Relaxed crystal structures

BeZnSi2As4 (I-4), relaxed in r2SCANh:
{"group": "I-4", "cell": {"a": 5.46, "c": 10.783}, "sites": [["Be", "2a", 0, 0, 0], ["Zn", "2c", 0, 0.5, 0.25], ["Si", "2b", 0, 0, 0.5], ["Si", "2d", 0, 0.5, 0.75], ["As", "8g", 0.2371, 0.2489, 0.8803]]}

GaAs (F-43m), relaxed in r2SCANh:
{"group": "F-43m", "cell": {"a": 5.655}, "sites": [["Ga", "4a", 0, 0, 0], ["As", "4c", 0.25, 0.25, 0.25]]}

BeSnAs2 (I-42d), relaxed in r2SCANh:
{"group": "I-42d", "cell": {"a": 5.601, "c": 11.27}, "sites": [["Be", "4a", 0, 0, 0], ["Sn", "4b", 0, 0, 0.5], ["As", "8d", 0.1987, 0.25, 0.125]]}

GaAlAs2 (R3m), relaxed in r2SCANh:
{"group": "R3m", "cell": {"a": 4.003, "c": 19.614}, "sites": [["Ga", "3a", 0, 0, 0], ["Al", "3a", 0, 0, 0.4995], ["As", "3a", 0, 0, 0.125], ["As", "3a", 0, 0, 0.6247]]}

GaAlAs2 (P-4m2), relaxed in r2SCANh:
{"group": "P-4m2", "cell": {"a": 4.005, "c": 5.657}, "sites": [["Ga", "1a", 0, 0, 0], ["Al", "1c", 0.5, 0.5, 0.5], ["As", "2g", 0, 0.5, 0.2505]]}

AgIn3As2Te2 (P-4m2), relaxed in r2SCANh:
{"group": "P-4m2", "cell": {"a": 4.398, "c": 12.806}, "sites": [["Ag", "1a", 0, 0, 0], ["In", "1d", 0, 0, 0.5], ["In", "2f", 0.5, 0.5, 0.2677], ["As", "2g", 0, 0.5, 0.3837], ["Te", "2g", 0, 0.5, 0.8674]]}

AgIn3As2Te2 (Fmm2), relaxed in r2SCANh:
{"group": "Fmm2", "cell": {"a": 8.976, "b": 8.756, "c": 12.651}, "sites": [["Ag", "4a", 0, 0, 0], ["In", "4a", 0, 0, 0.5043], ["In", "8b", 0.25, 0.25, 0.2195], ["As", "8d", 0.2458, 0, 0.1052], ["Te", "8c", 0, 0.249, 0.86]]}

CdSiAs2 (I-42d), relaxed in r2SCANh:
{"group": "I-42d", "cell": {"a": 5.905, "c": 10.912}, "sites": [["Cd", "4a", 0, 0, 0], ["Si", "4b", 0, 0, 0.5], ["As", "8d", 0.2908, 0.25, 0.125]]}
